Relaxed structures from a DFT study of Cr on Nb's site in Nb (Im-3m)

They can include metastable forms and reference structures, such as a clean host or a free molecule. Learned potentials proposed many of the starting structures, and made any amorphous part.

A periodic cell (CrNb215, net moment 2.1 μB), relaxed in r2SCAN:
216
Lattice="-9.9131 9.9131 9.9131 9.9131 -9.9131 9.9131 9.9131 9.9131 -9.9131" pbc="T T T"
Nb 8.272 8.272 -8.272
Nb 6.607 6.607 -6.607
Nb 9.913 6.614 -6.614
Nb 6.614 9.913 -6.614
Nb 4.957 4.957 -4.957
Nb 8.26 4.958 -4.958
Nb 11.566 4.958 -4.958
Nb 4.958 8.26 -4.958
Nb 8.264 8.264 -4.97
Nb 4.958 11.566 -4.958
Nb 3.306 3.306 -3.306
Nb 6.608 3.304 -3.304
Nb 9.913 3.304 -3.304
Nb 13.218 3.304 -3.304
Nb 3.304 6.608 -3.304
Nb 6.609 6.609 -3.305
Nb 9.913 6.61 -3.309
Nb 3.304 9.913 -3.304
Nb 6.61 9.913 -3.309
Nb 3.304 13.218 -3.304
Nb 8.257 1.653 -1.653
Nb 11.569 1.653 -1.653
Nb 4.955 4.955 -1.653
Nb 8.26 4.957 -1.653
Nb 11.566 4.957 -1.653
Nb 1.653 8.257 -1.653
Nb 4.957 8.26 -1.653
Nb 8.261 8.261 -1.656
Nb 1.653 11.569 -1.653
Nb 4.957 11.566 -1.653
Nb 1.641 1.641 -1.641
Nb 4.943 1.649 -1.649
Nb 14.883 1.649 -1.649
Nb 1.649 4.943 -1.649
Nb 1.649 14.883 -1.649
Cr 0 0 0
Nb 3.273 0 0
Nb 6.611 0 0
Nb 9.913 0 0
Nb 13.215 0 0
Nb 16.553 0 0
Nb 0 3.273 0
Nb 3.3 3.3 0
Nb 6.605 3.303 0
Nb 9.913 3.304 0
Nb 13.222 3.303 0
Nb 0 6.611 0
Nb 3.303 6.605 0
Nb 6.609 6.609 0
Nb 9.913 6.61 0
Nb 0 9.913 0
Nb 3.304 9.913 0
Nb 6.61 9.913 0
Nb 0 13.215 0
Nb 3.303 13.222 0
Nb 0 16.553 0
Nb 1.641 -1.641 1.641
Nb 4.943 -1.649 1.649
Nb 14.883 -1.649 1.649
Nb -1.641 1.641 1.641
Nb 1.641 1.641 1.641
Nb 4.943 1.649 1.649
Nb 14.883 1.649 1.649
Nb -1.649 4.943 1.649
Nb 1.649 4.943 1.649
Nb -1.649 14.883 1.649
Nb 1.649 14.883 1.649
Nb 8.257 -1.653 1.653
Nb 11.569 -1.653 1.653
Nb 8.257 1.653 1.653
Nb 11.569 1.653 1.653
Nb 4.955 4.955 1.653
Nb 8.26 4.957 1.653
Nb 11.566 4.957 1.653
Nb -1.653 8.257 1.653
Nb 1.653 8.257 1.653
Nb 4.957 8.26 1.653
Nb 8.261 8.261 1.656
Nb -1.653 11.569 1.653
Nb 1.653 11.569 1.653
Nb 4.957 11.566 1.653
Nb 3.306 -3.306 3.306
Nb 6.608 -3.304 3.304
Nb 9.913 -3.304 3.304
Nb 13.218 -3.304 3.304
Nb 0 0 3.273
Nb 3.3 0 3.3
Nb 6.605 0 3.303
Nb 9.913 0 3.304
Nb 13.222 0 3.303
Nb -3.306 3.306 3.306
Nb 0 3.3 3.3
Nb 3.306 3.306 3.306
Nb 6.608 3.304 3.304
Nb 9.913 3.304 3.304
Nb 13.218 3.304 3.304
Nb -3.304 6.608 3.304
Nb 0 6.605 3.303
Nb 3.304 6.608 3.304
Nb 6.609 6.609 3.305
Nb 9.913 6.61 3.309
Nb -3.304 9.913 3.304
Nb 0 9.913 3.304
Nb 3.304 9.913 3.304
Nb 6.61 9.913 3.309
Nb -3.304 13.218 3.304
Nb 0 13.222 3.303
Nb 3.304 13.218 3.304
Nb 1.649 -1.649 4.943
Nb -1.649 1.649 4.943
Nb 1.649 1.649 4.943
Nb 4.957 -4.957 4.957
Nb 8.26 -4.958 4.958
Nb 11.566 -4.958 4.958
Nb 4.955 -1.653 4.955
Nb 8.26 -1.653 4.957
Nb 11.566 -1.653 4.957
Nb 4.955 1.653 4.955
Nb 8.26 1.653 4.957
Nb 11.566 1.653 4.957
Nb -4.957 4.957 4.957
Nb -1.653 4.955 4.955
Nb 1.653 4.955 4.955
Nb 4.957 4.957 4.957
Nb 8.26 4.958 4.958
Nb 11.566 4.958 4.958
Nb -4.958 8.26 4.958
Nb -1.653 8.26 4.957
Nb 1.653 8.26 4.957
Nb 4.958 8.26 4.958
Nb 8.264 8.264 4.97
Nb -4.958 11.566 4.958
Nb -1.653 11.566 4.957
Nb 1.653 11.566 4.957
Nb 4.958 11.566 4.958
Nb 6.607 -6.607 6.607
Nb 9.913 -6.614 6.614
Nb 3.304 -3.304 6.608
Nb 6.609 -3.305 6.609
Nb 9.913 -3.309 6.61
Nb 0 0 6.611
Nb 3.303 0 6.605
Nb 6.609 0 6.609
Nb 9.913 0 6.61
Nb -3.304 3.304 6.608
Nb 0 3.303 6.605
Nb 3.304 3.304 6.608
Nb 6.609 3.305 6.609
Nb 9.913 3.309 6.61
Nb -6.607 6.607 6.607
Nb -3.305 6.609 6.609
Nb 0 6.609 6.609
Nb 3.305 6.609 6.609
Nb 6.607 6.607 6.607
Nb 9.913 6.614 6.614
Nb -6.614 9.913 6.614
Nb -3.309 9.913 6.61
Nb 0 9.913 6.61
Nb 3.309 9.913 6.61
Nb 6.614 9.913 6.614
Nb 8.272 -8.272 8.272
Nb 4.958 -4.958 8.26
Nb 8.264 -4.97 8.264
Nb 1.653 -1.653 8.257
Nb 4.957 -1.653 8.26
Nb 8.261 -1.656 8.261
Nb -1.653 1.653 8.257
Nb 1.653 1.653 8.257
Nb 4.957 1.653 8.26
Nb 8.261 1.656 8.261
Nb -4.958 4.958 8.26
Nb -1.653 4.957 8.26
Nb 1.653 4.957 8.26
Nb 4.958 4.958 8.26
Nb 8.264 4.97 8.264
Nb -8.272 8.272 8.272
Nb -4.97 8.264 8.264
Nb -1.656 8.261 8.261
Nb 1.656 8.261 8.261
Nb 4.97 8.264 8.264
Nb 8.272 8.272 8.272
Nb 6.614 -6.614 9.913
Nb 3.304 -3.304 9.913
Nb 6.61 -3.309 9.913
Nb 0 0 9.913
Nb 3.304 0 9.913
Nb 6.61 0 9.913
Nb -3.304 3.304 9.913
Nb 0 3.304 9.913
Nb 3.304 3.304 9.913
Nb 6.61 3.309 9.913
Nb -6.614 6.614 9.913
Nb -3.309 6.61 9.913
Nb 0 6.61 9.913
Nb 3.309 6.61 9.913
Nb 6.614 6.614 9.913
Nb 4.958 -4.958 11.566
Nb 1.653 -1.653 11.569
Nb 4.957 -1.653 11.566
Nb -1.653 1.653 11.569
Nb 1.653 1.653 11.569
Nb 4.957 1.653 11.566
Nb -4.958 4.958 11.566
Nb -1.653 4.957 11.566
Nb 1.653 4.957 11.566
Nb 4.958 4.958 11.566
Nb 3.304 -3.304 13.218
Nb 0 0 13.215
Nb 3.303 0 13.222
Nb -3.304 3.304 13.218
Nb 0 3.303 13.222
Nb 3.304 3.304 13.218
Nb 1.649 -1.649 14.883
Nb -1.649 1.649 14.883
Nb 1.649 1.649 14.883
Nb 0 0 16.553
